Relaxed crystal structures

LiFe2O3 (Pnna), relaxed in r2SCAN+U:
{"group": "Pnna", "cell": {"a": 14.439, "b": 4.356, "c": 4.313}, "sites": [["Fe", "4d", -0.0006, 0.25, 0.25], ["Fe", "4d", 0.6714, 0.25, 0.25], ["Li", "4d", 0.3296, 0.25, 0.25], ["O", "8e", 0.0913, 0.0092, 0.994], ["O", "4c", 0.25, 0, 0.5132]]}

Li2Fe3O5 (Pnna), relaxed in r2SCAN+U:
{"group": "Pnna", "cell": {"a": 23.386, "b": 4.361, "c": 4.38}, "sites": [["Fe", "4d", -0.0003, 0.25, 0.25], ["Fe", "4d", 0.3949, 0.25, 0.25], ["Li", "4d", 0.6048, 0.25, 0.25], ["Fe", "4d", 0.7985, 0.25, 0.25], ["Li", "4d", 0.2019, 0.25, 0.25], ["O", "8e", 0.0561, 0.9938, 0.0095], ["O", "8e", 0.1534, 0.9844, 0.4993], ["O", "4c", 0.25, 0, 0.9826]]}

FeO (P42/mmc), relaxed in r2SCAN+U:
{"group": "P4_2/mmc", "cell": {"a": 3.077, "c": 15.583}, "sites": [["Fe", "2c", 0, 0.5, 0], ["Fe", "4i", 0, 0.5, 0.3324], ["O", "4g", 0, 0, 0.085], ["O", "2f", 0.5, 0.5, 0.25]]}

Li2Fe3O5 (C2/m), relaxed in r2SCAN+U:
{"group": "I2/m", "cell": {"a": 6.717, "b": 4.076, "c": 6.706, "beta": 90.34}, "sites": [["Fe", "2a", 0, 0, 0], ["Fe", "4i", 0.1901, 0, 0.5945], ["Li", "4i", 0.3911, 0, 0.2064], ["O", "2b", 0, 0.5, 0], ["O", "4i", 0.2946, 0, 0.8842], ["O", "4i", 0.0944, 0, 0.3178]]}
